Relaxed point defects in SiGaTe (P-3m1)

Each is one defect in a periodic cell, named by the atoms that it adds and removes. Nearby atoms may have rearranged, and its site needn't be the most stable one. Unless it was free, the lattice is the bulk crystal's, which may come from another functional.

One interstitial Si atom (Ga18Si19Te18, charge -3, atomic moments summing to 0.5 μB), relaxed in r2SCAN+rVV10:
55
Lattice="-11.8984 0 0 -5.9492 -10.3043 0 -5.9492 3.4348 11.7108" pbc="T T T"
Si -9.928 -8.003 0.349
Si -7.927 -4.59 0.349
Si -3.966 -4.596 0.33
Si -5.953 -1.142 0.316
Si -13.881 -8.011 0.366
Si -5.949 -8.001 0.398
Si -11.894 -4.604 0.362
Si -9.905 -1.136 0.391
Si -1.98 -1.134 0.389
Ga -9.874 -7.991 2.737
Ga -15.857 -4.558 2.721
Ga -5.929 -1.101 2.72
Ga -17.825 -8.039 2.829
Ga -13.873 -7.982 2.755
Ga -11.896 -4.571 2.76
Ga -7.908 -4.571 2.758
Ga -13.853 -1.103 2.82
Ga -9.888 -1.123 2.823
Te -13.886 -5.693 4.048
Te -15.872 -2.271 4.042
Te -5.928 1.171 4.049
Te -17.805 -5.694 4.068
Te -9.9 -5.696 4.085
Te -7.86 -2.269 4.068
Te -11.879 -2.254 4.179
Te -9.888 1.142 4.227
Te -13.897 1.175 4.229
Si -11.897 0 5.85
Te -17.862 -8.05 7.521
Te -9.896 -1.175 7.471
Te -13.902 -1.143 7.474
Te -9.986 -8.035 7.635
Te -11.939 -4.611 7.631
Te -7.944 -4.608 7.615
Te -13.87 -8.034 7.66
Te -15.857 -4.612 7.654
Te -5.966 -1.172 7.653
Ga -17.847 -5.734 8.941
Ga -9.936 -5.732 8.943
Ga -15.867 -2.323 8.946
Ga -11.916 -2.266 8.873
Ga -13.905 1.124 8.877
Ga -9.94 1.102 8.881
Ga -13.886 -5.747 8.981
Ga -7.971 -2.314 8.964
Ga -5.967 1.099 8.984
Si -17.848 -5.702 11.339
Si -15.861 -2.295 11.334
Si -11.894 -2.304 11.304
Si -13.886 1.135 11.31
Si -9.915 1.134 11.313
Si -21.815 -5.716 11.352
Si -13.877 -5.708 11.372
Si -19.815 -2.302 11.351
Si -17.839 1.142 11.387

One interstitial Te atom (Ga18Si18Te19, charge +2), loosely relaxed in r2SCAN+rVV10:
55
Lattice="-11.8984 0 0 -5.9492 -10.3043 0 -5.9492 3.4348 11.7108" pbc="T T T"
Si -9.829 -8.001 0.433
Si -5.917 -7.966 0.361
Si -11.791 -4.553 0.354
Si -9.867 -1.065 0.393
Si -1.903 -1.127 0.404
Si -13.818 -7.93 0.494
Si -7.88 -4.56 0.509
Si -3.899 -4.535 0.461
Si -5.848 -1.081 0.491
Ga -9.84 -7.961 2.838
Ga -17.736 -7.888 2.761
Ga -11.803 -4.544 2.759
Ga -13.793 -1.121 2.797
Ga -9.815 -1.036 2.794
Ga -13.827 -7.902 2.886
Ga -15.812 -4.555 2.852
Ga -7.892 -4.482 2.889
Ga -5.91 -1.065 2.876
Te -11.779 -2.242 4.036
Te -19.707 -9.109 4.065
Te -15.83 -9.06 4.114
Te -17.81 -5.658 4.141
Te -9.856 -5.665 4.115
Te -13.8 -5.602 4.145
Te -15.81 -2.219 4.11
Te -11.838 -9.08 4.157
Te -7.896 -2.181 4.165
Ga -15.258 0.01 6.41
Te -13.617 -2.39 7.242
Te -10.256 -7.586 7.447
Te -11.865 -4.968 7.45
Te -15.967 -4.918 7.653
Te -7.857 -4.48 7.688
Te -17.655 -1.169 7.748
Te -9.899 -1.114 7.679
Te -7.977 2.134 7.658
Te -17.852 -7.975 7.774
Ga -15.727 -2.588 8.939
Ga -13.878 -5.887 8.951
Ga -7.918 -2.227 9.035
Ga -5.903 1.207 8.965
Ga -17.963 -5.726 9.138
Ga -9.792 -5.531 9.071
Ga -11.989 -1.643 9.142
Te -13.603 0.609 9.123
Ga -9.9 1.137 9.054
Si -13.825 -5.717 11.357
Si -21.736 -5.631 11.444
Si -15.753 -2.294 11.359
Si -19.762 -2.225 11.426
Si -17.766 1.189 11.363
Si -9.853 1.18 11.439
Si -17.806 -5.661 11.496
Si -11.843 -2.218 11.455
Si -13.794 1.199 11.623

One interstitial Te atom (Ga18Si18Te19, charge -2), loosely relaxed in r2SCAN+rVV10:
55
Lattice="-11.8984 0 0 -5.9492 -10.3043 0 -5.9492 3.4348 11.7108" pbc="T T T"
Si -1.955 -1.148 0.074
Si -13.86 -8.012 0.259
Si -9.922 -7.986 0.313
Si -5.947 -7.964 0.343
Si -11.887 -4.627 0.336
Si -7.939 -4.586 0.312
Si -9.863 -1.2 0.33
Si -3.997 -4.621 0.366
Si -5.992 -1.161 0.365
Ga -13.881 -1.124 2.521
Ga -13.839 -7.984 2.653
Ga -9.935 -8.009 2.688
Ga -17.929 -7.925 2.698
Ga -15.869 -4.607 2.744
Ga -11.941 -4.619 2.709
Ga -7.957 -4.551 2.717
Ga -9.919 -1.247 2.683
Ga -5.99 -1.118 2.74
Te -15.924 -9.19 3.784
Te -15.85 -2.261 3.945
Te -9.929 -5.718 4.012
Te -11.951 -2.295 3.952
Te -13.898 1.14 3.966
Te -5.931 1.164 4.019
Te -17.895 -5.696 4.074
Te -13.9 -5.73 4.057
Te -7.961 -2.275 4.08
Te -14.421 -8.353 6.219
Te -17.801 -8.039 7.577
Te -9.868 -8.024 7.597
Te -15.811 -4.592 7.578
Te -11.827 -4.583 7.58
Te -13.83 -1.166 7.608
Te -9.895 -1.082 7.592
Te -5.927 -1.129 7.561
Te -7.901 -4.592 7.665
Te -7.874 2.33 8.806
Ga -17.786 -5.762 8.913
Ga -15.847 -2.284 8.877
Ga -11.821 -2.29 8.91
Ga -7.93 -2.249 8.905
Ga -13.813 1.156 8.895
Ga -9.899 -5.746 8.962
Ga -13.814 -5.333 9.057
Ga -10.184 1.005 9.144
Ga -5.615 0.977 9.06
Si -17.822 -5.75 11.313
Si -19.844 -2.275 11.307
Si -15.867 -2.29 11.271
Si -11.899 -2.29 11.294
Si -13.859 1.136 11.285
Si -21.82 -5.74 11.363
Si -13.849 -5.596 11.396
Si -17.726 1.076 11.409
Si -10.007 1.08 11.5

One interstitial Te atom (Ga18Si18Te19, charge -4), loosely relaxed in r2SCAN+rVV10:
55
Lattice="-11.8984 0 0 -5.9492 -10.3043 0 -5.9492 3.4348 11.7108" pbc="T T T"
Si -5.957 -1.137 0.243
Si -13.873 -8.011 0.276
Si -9.913 -7.967 0.304
Si -11.891 -4.554 0.307
Si -7.915 -4.556 0.347
Si -9.882 -1.109 0.289
Si -3.975 -4.592 0.391
Si -5.937 -7.975 0.465
Si -1.922 -1.138 0.457
Ga -11.325 -3.943 2.523
Ga -10.087 -1.85 2.522
Ga -13.917 -8.028 2.636
Ga -6.09 -1.126 2.616
Ga -10.022 -7.931 2.681
Ga -15.943 -4.684 2.801
Ga -7.928 -4.575 2.75
Ga -17.856 -8.259 2.884
Ga -13.897 -1.207 2.938
Te -6.018 1.156 3.94
Te -17.964 -5.794 4.038
Te -10.001 -5.657 3.972
Te -4.255 -2.304 3.963
Te -7.986 -2.226 3.987
Te -8.211 -9.085 4.103
Te -14.08 -5.922 4.148
Te -15.693 -8.729 4.357
Te -12.939 -3.26 4.417
Te -11.414 -0.752 4.411
Te -13.903 -1.095 7.474
Te -17.763 -8.053 7.635
Te -13.78 -7.881 7.615
Te -9.907 -7.93 7.594
Te -15.772 -4.573 7.635
Te -7.892 -4.54 7.635
Te -5.902 -1.13 7.622
Te -9.697 -1.023 7.577
Te -11.832 -4.392 7.73
Ga -17.799 -5.719 8.875
Ga -15.786 -2.238 8.894
Ga -13.87 1.146 8.851
Ga -5.933 1.194 8.899
Ga -9.911 -5.653 8.962
Ga -13.773 -5.633 9.03
Ga -7.884 -2.238 8.973
Ga -11.826 -1.947 8.953
Ga -9.772 1.215 8.979
Si -13.87 1.146 11.236
Si -21.821 -5.68 11.338
Si -17.827 -5.701 11.263
Si -11.888 -2.288 11.331
Si -15.839 -2.242 11.284
Si -17.826 1.185 11.271
Si -13.848 -5.701 11.422
Si -19.828 -2.268 11.352
Si -9.864 1.154 11.392

One interstitial Te atom (Ga18Si18Te19, charge +1, atomic moments summing to 0.6 μB), relaxed in r2SCAN+rVV10:
55
Lattice="-11.8984 0 0 -5.9492 -10.3043 0 -5.9492 3.4348 11.7108" pbc="T T T"
Si -9.858 -8.01 0.393
Si -5.919 -7.957 0.376
Si -11.782 -4.552 0.356
Si -3.903 -4.531 0.444
Si -9.878 -1.07 0.406
Si -1.933 -1.132 0.37
Si -13.81 -7.948 0.458
Si -5.88 -1.093 0.5
Si -7.874 -4.563 0.567
Ga -9.861 -7.977 2.796
Ga -17.734 -7.893 2.774
Ga -13.815 -7.92 2.85
Ga -15.808 -4.547 2.838
Ga -11.781 -4.547 2.755
Ga -13.816 -1.138 2.759
Ga -9.816 -1.038 2.793
Ga -7.855 -4.511 2.932
Ga -5.914 -1.081 2.88
Te -11.793 -2.235 4.017
Te -13.776 1.179 4.03
Te -15.811 -9.066 4.113
Te -9.849 -5.696 4.114
Te -13.791 -5.614 4.115
Te -15.807 -2.224 4.123
Te -11.843 -9.085 4.15
Te -17.772 -5.673 4.181
Te -7.904 -2.188 4.183
Ga -15.212 0.021 6.464
Te -13.572 -2.351 7.219
Te -11.862 -4.947 7.45
Te -17.764 -7.975 7.528
Te -10.25 -7.574 7.468
Te -15.948 -4.817 7.736
Te -7.854 -4.49 7.721
Te -9.89 -1.142 7.728
Te -7.976 2.145 7.703
Te -17.629 -1.145 7.783
Ga -13.875 -5.863 8.961
Ga -15.647 -2.505 8.979
Ga -9.984 1.172 9.003
Ga -5.897 1.226 8.985
Ga -17.931 -5.86 9.056
Ga -9.804 -5.519 9.082
Ga -7.887 -2.231 9.053
Ga -12.042 -1.553 9.181
Te -13.739 0.572 9.198
Si -17.819 -5.703 11.432
Si -13.826 -5.709 11.365
Si -15.733 -2.278 11.384
Si -19.753 -2.227 11.437
Si -17.774 1.191 11.376
Si -9.895 1.185 11.401
Si -21.749 -5.636 11.453
Si -11.854 -2.214 11.466
Si -13.823 1.173 11.647

Ga in place of one Te atom (Ga19Si18Te17, charge -1), relaxed in r2SCAN+rVV10:
54
Lattice="-11.8984 0 0 -5.9492 -10.3043 0 -5.9492 3.4348 11.7108" pbc="T T T"
Si -5.951 -8.018 0.33
Si -11.899 -4.582 0.345
Si -5.962 -1.146 0.287
Si -2.003 -1.148 0.344
Si -13.882 -8.014 0.371
Si -9.919 -8.021 0.373
Si -7.932 -4.578 0.375
Si -3.976 -4.569 0.351
Si -9.922 -1.151 0.37
Ga -17.856 -8.002 2.727
Ga -15.894 -4.563 2.748
Ga -11.906 -4.558 2.735
Ga -13.909 -1.108 2.738
Ga -5.975 -1.123 2.68
Ga -13.909 -7.986 2.76
Ga -9.915 -7.996 2.765
Ga -7.937 -4.568 2.77
Ga -9.942 -1.117 2.757
Te -11.938 -2.267 4.044
Te -7.947 -2.251 4.039
Te -15.909 -2.25 4.026
Te -5.974 1.158 4.032
Te -17.866 -5.733 4.083
Te -13.901 -5.681 4.051
Te -9.942 -5.693 4.066
Te -13.876 1.179 4.078
Te -9.948 1.177 4.075
Te -13.827 -8.044 7.605
Te -9.901 -8.04 7.629
Te -15.838 -4.583 7.623
Te -13.859 -1.194 7.618
Te -9.858 -1.202 7.624
Te -11.866 -4.613 7.688
Te -7.895 -4.594 7.656
Te -5.91 -1.171 7.697
Ga -11.89 2.267 8.298
Ga -9.909 1.131 8.825
Ga -17.814 -5.762 8.906
Ga -13.892 -5.76 8.924
Ga -9.864 -5.761 8.946
Ga -11.872 -2.283 8.931
Ga -13.856 1.12 8.888
Ga -5.929 1.155 8.948
Ga -15.812 -2.329 8.958
Ga -7.919 -2.325 8.96
Si -21.804 -5.73 11.344
Si -17.849 -5.686 11.319
Si -13.893 -5.726 11.328
Si -11.901 -2.277 11.332
Si -13.918 1.126 11.311
Si -9.904 1.135 11.273
Si -17.854 1.157 11.345
Si -19.839 -2.289 11.351
Si -15.852 -2.294 11.356

Ga in place of one Te atom (Ga19Si18Te17, charge -3), loosely relaxed in r2SCAN+rVV10:
54
Lattice="-11.8984 0 0 -5.9492 -10.3043 0 -5.9492 3.4348 11.7108" pbc="T T T"
Si -13.853 -8.042 0.346
Si -9.942 -8.036 0.327
Si -7.941 -4.56 0.346
Si -5.941 -8.008 0.386
Si -11.901 -4.583 0.353
Si -3.962 -4.557 0.355
Si -9.895 -1.156 0.378
Si -5.953 -1.157 0.433
Si -1.992 -1.149 0.374
Ga -13.921 -8.008 2.74
Ga -9.969 -8.005 2.713
Ga -15.88 -4.534 2.745
Ga -11.918 -4.549 2.741
Ga -7.97 -4.523 2.732
Ga -17.874 -7.966 2.789
Ga -13.893 -1.11 2.768
Ga -9.937 -1.085 2.774
Ga -5.977 -1.116 2.806
Te -9.945 -5.705 4.042
Te -19.894 -9.105 4.067
Te -13.905 -5.693 4.052
Te -17.892 -5.638 4.061
Te -15.873 -2.255 4.099
Te -11.92 -2.265 4.082
Te -7.981 -2.254 4.111
Te -9.961 1.205 4.136
Te -5.989 1.197 4.095
Ga -17.769 -8.162 7.122
Te -19.755 -4.655 7.735
Te -15.875 -4.662 7.719
Te -11.853 -4.595 7.7
Te -13.876 -1.163 7.691
Te -5.939 -1.176 7.704
Te -9.893 -1.087 7.744
Te -15.77 2.221 7.728
Te -7.895 2.261 7.708
Ga -17.832 -6.296 8.839
Ga -15.836 -2.356 8.934
Ga -7.964 -2.351 8.944
Ga -11.88 -2.27 8.943
Ga -13.425 1.334 8.878
Ga -10.285 1.401 8.903
Ga -13.86 -5.751 8.95
Ga -9.869 -5.774 8.95
Ga -5.911 1.156 8.962
Si -17.848 -5.779 11.272
Si -19.832 -2.297 11.343
Si -15.864 -2.293 11.335
Si -13.862 1.167 11.301
Si -9.926 1.169 11.32
Si -21.808 -5.729 11.354
Si -13.872 -5.72 11.357
Si -11.897 -2.274 11.352
Si -17.84 1.157 11.362

Ga in place of one Te atom (Ga19Si18Te17, charge -2, atomic moments summing to 0.6 μB), loosely relaxed in r2SCAN+rVV10:
54
Lattice="-11.8984 0 0 -5.9492 -10.3043 0 -5.9492 3.4348 11.7108" pbc="T T T"
Si -9.949 -8.026 0.318
Si -7.93 -4.564 0.338
Si -13.868 -8.035 0.354
Si -5.957 -8.016 0.38
Si -11.89 -4.576 0.354
Si -3.964 -4.575 0.368
Si -1.995 -1.162 0.354
Si -9.894 -1.142 0.353
Si -5.932 -1.142 0.468
Ga -13.904 -8.006 2.746
Ga -9.978 -7.992 2.71
Ga -11.907 -4.547 2.743
Ga -7.956 -4.523 2.725
Ga -9.924 -1.095 2.747
Ga -17.875 -7.973 2.775
Ga -15.875 -4.546 2.759
Ga -13.896 -1.135 2.751
Ga -5.944 -1.108 2.839
Te -19.893 -9.121 4.032
Te -9.93 -5.696 4.035
Te -17.89 -5.652 4.054
Te -13.894 -5.698 4.053
Te -15.855 -2.272 4.118
Te -11.907 -2.256 4.062
Te -7.971 -2.25 4.09
Te -9.951 1.191 4.096
Te -5.981 1.206 4.112
Ga -17.645 -8.068 7.064
Te -15.923 -4.67 7.727
Te -11.931 -4.637 7.673
Te -7.912 -4.6 7.701
Te -9.87 -1.197 7.708
Te -5.915 -1.157 7.68
Te -13.807 -1.07 7.713
Te -7.987 2.215 7.736
Te -15.716 2.253 7.73
Ga -17.994 -6.218 8.862
Ga -9.914 -5.734 8.943
Ga -15.814 -2.318 8.925
Ga -11.877 -2.328 8.943
Ga -10.34 1.186 8.924
Ga -5.907 1.161 8.949
Ga -13.921 -5.785 8.964
Ga -7.906 -2.327 8.976
Ga -13.364 1.414 8.975
Si -17.865 -5.77 11.292
Si -21.82 -5.713 11.346
Si -15.858 -2.284 11.326
Si -11.893 -2.291 11.349
Si -9.938 1.148 11.335
Si -17.835 1.157 11.35
Si -13.889 -5.728 11.36
Si -19.822 -2.291 11.365
Si -13.837 1.18 11.354

Si in place of one Ga atom (Ga17Si19Te18, charge -1), loosely relaxed in r2SCAN+rVV10:
54
Lattice="-11.8984 0 0 -5.9492 -10.3043 0 -5.9492 3.4348 11.7108" pbc="T T T"
Si -3.932 -4.595 0.335
Si -1.959 -1.163 0.338
Si -13.832 -8.026 0.399
Si -9.869 -8.021 0.416
Si -5.931 -8.036 0.364
Si -11.872 -4.59 0.371
Si -7.897 -4.622 0.426
Si -9.874 -1.182 0.405
Si -5.928 -1.152 0.38
Si -7.19 -7.322 2.171
Ga -15.857 -4.59 2.722
Ga -13.879 -1.142 2.728
Ga -13.954 -8.025 2.799
Ga -10.013 -7.99 2.809
Ga -11.911 -4.543 2.77
Ga -7.951 -4.51 2.821
Ga -5.971 -1.115 2.783
Ga -9.914 -1.035 2.805
Te -7.934 -9.104 3.948
Te -17.838 -5.842 3.932
Te -15.993 -9.039 3.958
Te -15.879 -2.287 4.042
Te -13.891 -5.689 4.062
Te -9.955 -5.679 4.097
Te -11.911 -2.25 4.063
Te -7.951 -2.218 4.113
Te -6.032 1.152 4.124
Te -13.849 -8.064 7.624
Te -17.812 -8.043 7.638
Te -15.848 -4.599 7.646
Te -9.872 -1.176 7.634
Te -9.863 -8.035 7.689
Te -11.863 -4.619 7.68
Te -7.91 -4.625 7.674
Te -13.86 -1.172 7.65
Te -5.895 -1.185 7.67
Ga -13.881 -5.773 8.933
Ga -11.871 -2.299 8.944
Ga -9.891 1.12 8.94
Ga -17.821 -5.76 8.971
Ga -9.897 -5.745 9.022
Ga -15.826 -2.321 8.995
Ga -7.9 -2.319 8.954
Ga -13.83 1.118 8.979
Ga -5.92 1.122 8.956
Si -13.861 -5.737 11.321
Si -19.793 -2.305 11.348
Si -11.865 -2.302 11.334
Si -9.896 1.138 11.337
Si -21.761 -5.746 11.423
Si -17.811 -5.729 11.363
Si -15.828 -2.303 11.392
Si -17.809 1.136 11.351
Si -13.842 1.117 11.371

Si in place of one Te atom (Ga18Si19Te17, charge -1, atomic moments summing to 0.4 μB), loosely relaxed in r2SCAN+rVV10:
54
Lattice="-11.8984 0 0 -5.9492 -10.3043 0 -5.9492 3.4348 11.7108" pbc="T T T"
Si -7.932 -4.57 0.35
Si -3.97 -4.566 0.345
Si -5.954 -1.147 0.349
Si -1.997 -1.148 0.343
Si -13.872 -8.024 0.356
Si -9.922 -8.026 0.355
Si -5.947 -8.016 0.351
Si -11.899 -4.583 0.357
Si -9.908 -1.151 0.352
Ga -17.863 -7.992 2.744
Ga -13.896 -7.994 2.748
Ga -9.939 -7.995 2.748
Ga -11.913 -4.555 2.745
Ga -15.894 -4.543 2.741
Ga -7.948 -4.545 2.745
Ga -13.912 -1.115 2.738
Ga -9.931 -1.118 2.745
Ga -5.972 -1.12 2.736
Te -13.913 -5.686 4.041
Te -9.935 -5.692 4.05
Te -11.93 -2.255 4.042
Te -17.876 -5.699 4.059
Te -15.894 -2.252 4.055
Te -7.958 -2.255 4.06
Te -13.902 1.179 4.057
Te -9.943 1.178 4.06
Te -5.975 1.171 4.062
Te -9.898 -8.052 7.66
Te -13.845 -8.044 7.655
Te -15.832 -4.611 7.661
Te -11.86 -4.607 7.67
Te -7.9 -4.608 7.679
Te -13.862 -1.189 7.658
Te -9.875 -1.185 7.674
Te -5.915 -1.175 7.696
Si -11.887 2.255 7.923
Ga -17.818 -5.898 8.896
Ga -13.861 -5.751 8.94
Ga -9.881 -5.761 8.947
Ga -11.878 -2.303 8.947
Ga -13.751 1.179 8.883
Ga -10.011 1.194 8.869
Ga -15.826 -2.335 8.964
Ga -7.918 -2.328 8.967
Ga -5.931 1.139 8.963
Si -21.808 -5.725 11.344
Si -17.844 -5.725 11.313
Si -13.88 -5.721 11.34
Si -11.897 -2.283 11.345
Si -13.881 1.148 11.307
Si -9.921 1.154 11.301
Si -19.833 -2.29 11.357
Si -15.859 -2.293 11.357
Si -17.848 1.15 11.355

Te in place of one Ga atom (Ga17Si18Te19, charge +1), loosely relaxed in r2SCAN+rVV10:
54
Lattice="-11.8984 0 0 -5.9492 -10.3043 0 -5.9492 3.4348 11.7108" pbc="T T T"
Si -5.911 -8.055 0.171
Si -13.876 -8.023 0.332
Si -3.921 -4.582 0.323
Si -9.932 -1.176 0.301
Si -1.972 -1.23 0.253
Si -9.88 -8.073 0.396
Si -11.832 -4.639 0.376
Si -7.863 -4.598 0.403
Si -5.936 -1.153 0.406
Ga -13.841 -1.324 2.619
Ga -14.051 -7.934 2.712
Te -18.085 -7.638 2.664
Ga -15.722 -4.489 2.718
Ga -10.107 -1.08 2.669
Ga -9.978 -8.129 2.804
Ga -11.744 -4.688 2.78
Ga -7.808 -4.461 2.825
Ga -6.056 -1.041 2.819
Te -16.117 -9.055 3.982
Te -11.949 -2.371 4.048
Te -8.147 -2.074 4.04
Te -12.13 -9.034 4.084
Te -9.722 -5.821 4.091
Te -13.839 -5.679 4.071
Te -14.4 0.579 4.254
Te -17.629 -4.737 4.439
Te -16.04 -2.065 4.372
Te -17.863 -8.026 7.592
Te -11.868 -4.624 7.63
Te -17.779 -1.24 7.64
Te -9.861 -1.175 7.6
Te -7.911 2.218 7.61
Te -3.941 2.223 7.642
Te -15.794 -4.634 7.697
Te -7.897 -4.609 7.657
Te -13.816 -1.196 7.676
Ga -13.826 -5.807 8.93
Ga -9.893 -5.774 8.894
Ga -11.825 -2.317 8.919
Ga -7.904 -2.308 8.933
Ga -9.941 1.122 8.885
Ga -5.936 1.061 8.896
Ga -17.819 -5.763 8.953
Ga -15.793 -2.336 8.989
Ga -13.849 1.11 8.957
Si -21.758 -5.767 11.281
Si -13.867 -5.785 11.319
Si -19.781 -2.298 11.33
Si -11.853 -2.289 11.306
Si -17.823 1.07 11.286
Si -9.941 1.132 11.287
Si -17.826 -5.743 11.359
Si -15.791 -2.334 11.389
Si -13.853 1.131 11.368

Te in place of one Ga atom (Ga17Si18Te19, charge -1), loosely relaxed in r2SCAN+rVV10:
54
Lattice="-11.8984 0 0 -5.9492 -10.3043 0 -5.9492 3.4348 11.7108" pbc="T T T"
Si -5.826 -8.002 0.012
Si -13.83 -7.983 0.298
Si -11.866 -4.556 0.372
Si -7.879 -4.603 0.407
Si -3.937 -4.586 0.377
Si -9.885 -1.116 0.373
Si -5.933 -1.144 0.377
Si -1.972 -1.085 0.426
Si -9.847 -8.035 0.45
Te -18.218 -8.565 2.384
Ga -13.962 -7.912 2.676
Ga -15.999 -4.659 2.772
Ga -7.838 -4.637 2.828
Ga -11.887 -4.511 2.767
Ga -5.968 -1.15 2.783
Ga -9.907 -1.057 2.777
Ga -13.95 -0.992 2.838
Ga -9.965 -8.079 2.899
Te -15.995 -8.978 3.981
Te -13.89 -5.658 4.023
Te -15.903 -2.373 3.991
Te -7.978 -2.264 4.05
Te -11.923 -2.19 4.035
Te -9.928 -5.706 4.051
Te -6.176 1.166 4.056
Te -17.859 -5.567 4.314
Te -14.476 0.894 4.606
Te -13.858 -8.049 7.639
Te -15.829 -4.582 7.587
Te -11.833 -4.582 7.606
Te -7.843 -4.572 7.603
Te -13.854 -1.189 7.645
Te -9.853 -1.123 7.59
Te -17.822 -8.049 7.675
Te -9.904 -8.049 7.66
Te -5.878 -1.133 7.674
Ga -17.783 -5.729 8.944
Ga -13.863 -5.717 8.869
Ga -9.821 -5.738 8.857
Ga -11.838 -2.271 8.892
Ga -7.897 -2.276 8.916
Ga -15.828 -2.333 8.985
Ga -13.869 1.104 8.966
Ga -9.887 1.131 8.983
Ga -5.943 1.158 9
Si -21.683 -5.75 11.219
Si -13.847 -5.712 11.255
Si -19.796 -2.25 11.313
Si -11.84 -2.235 11.273
Si -17.778 -5.717 11.354
Si -15.824 -2.299 11.396
Si -13.861 1.133 11.37
Si -17.837 1.191 11.399
Si -9.882 1.157 11.384

Te in place of one Ga atom (Ga17Si18Te19, charge -3), relaxed in r2SCAN+rVV10:
54
Lattice="-11.8984 0 0 -5.9492 -10.3043 0 -5.9492 3.4348 11.7108" pbc="T T T"
Si -5.906 -7.961 0.009
Si -5.937 -1.146 0.347
Si -9.866 -8.071 0.426
Si -13.87 -8.009 0.358
Si -11.865 -4.57 0.355
Si -7.881 -4.61 0.405
Si -3.948 -4.576 0.361
Si -9.901 -1.097 0.392
Si -1.977 -1.056 0.436
Te -6.696 -8.29 2.317
Ga -11.864 -4.558 2.744
Ga -13.985 -8.054 2.758
Ga -9.658 -8.1 2.839
Ga -15.967 -4.642 2.759
Ga -7.796 -4.61 2.822
Ga -5.926 -1.124 2.755
Ga -9.894 -0.967 2.803
Ga -13.861 -0.876 2.846
Te -11.938 -9.098 3.948
Te -15.849 -2.343 3.947
Te -13.876 -5.701 3.975
Te -9.871 -5.718 4.015
Te -11.882 -2.23 3.989
Te -7.939 -2.25 4
Te -9.856 1.187 4.225
Te -17.813 -5.55 4.31
Te -14.382 0.851 4.763
Te -15.894 -4.589 7.551
Te -11.89 -4.599 7.629
Te -7.9 -4.577 7.593
Te -13.885 -1.191 7.626
Te -9.858 -1.163 7.581
Te -7.911 2.217 7.564
Te -9.932 -8.028 7.68
Te -5.881 -1.142 7.701
Te -11.888 2.243 7.67
Ga -13.943 -5.781 8.877
Ga -17.838 -5.73 8.937
Ga -9.877 -5.718 8.906
Ga -11.861 -2.272 8.884
Ga -7.908 -2.296 8.941
Ga -15.828 -2.37 8.994
Ga -13.893 1.098 8.968
Ga -9.874 1.116 8.953
Ga -5.978 1.172 9.012
Si -11.848 -2.219 11.248
Si -21.743 -5.708 11.269
Si -17.832 -5.706 11.343
Si -13.852 -5.698 11.26
Si -19.809 -2.278 11.339
Si -15.823 -2.327 11.403
Si -13.882 1.133 11.371
Si -17.851 1.196 11.413
Si -9.871 1.163 11.362

Te in place of one Ga atom (Ga17Si18Te19, charge -2, atomic moments summing to 0.5 μB), loosely relaxed in r2SCAN+rVV10:
54
Lattice="-11.8984 0 0 -5.9492 -10.3043 0 -5.9492 3.4348 11.7108" pbc="T T T"
Si -5.849 -7.977 0.002
Si -13.84 -7.994 0.331
Si -11.858 -4.564 0.36
Si -7.868 -4.604 0.399
Si -3.934 -4.579 0.366
Si -9.891 -1.107 0.377
Si -5.931 -1.147 0.363
Si -1.97 -1.07 0.426
Si -9.832 -8.06 0.45
Te -6.565 -8.398 2.322
Ga -14.007 -7.986 2.717
Ga -15.984 -4.65 2.759
Ga -7.824 -4.626 2.815
Ga -11.885 -4.545 2.75
Ga -5.954 -1.143 2.768
Ga -9.915 -1.016 2.781
Ga -13.909 -0.939 2.835
Ga -9.854 -8.113 2.888
Te -12.067 -9.127 4.009
Te -13.89 -5.683 4.002
Te -9.905 -5.72 4.026
Te -15.881 -2.361 3.969
Te -7.972 -2.257 4.019
Te -11.912 -2.223 4.005
Te -15.962 -9.04 4.071
Te -17.841 -5.555 4.302
Te -14.437 0.866 4.682
Te -13.854 -8.065 7.599
Te -15.856 -4.578 7.569
Te -11.852 -4.592 7.623
Te -7.853 -4.574 7.607
Te -13.866 -1.189 7.644
Te -9.844 -1.138 7.583
Te -17.826 -8.045 7.686
Te -9.913 -8.033 7.675
Te -17.766 -1.141 7.696
Ga -13.902 -5.747 8.874
Ga -9.835 -5.723 8.886
Ga -11.838 -2.267 8.884
Ga -7.895 -2.285 8.932
Ga -17.793 -5.721 8.96
Ga -15.821 -2.355 9.005
Ga -13.877 1.104 8.973
Ga -9.874 1.126 8.971
Ga -5.958 1.166 9.007
Si -21.699 -5.727 11.246
Si -13.831 -5.704 11.258
Si -19.795 -2.263 11.328
Si -11.83 -2.224 11.253
Si -17.792 -5.71 11.367
Si -15.812 -2.316 11.413
Si -13.868 1.136 11.372
Si -17.84 1.193 11.405
Si -9.871 1.16 11.373
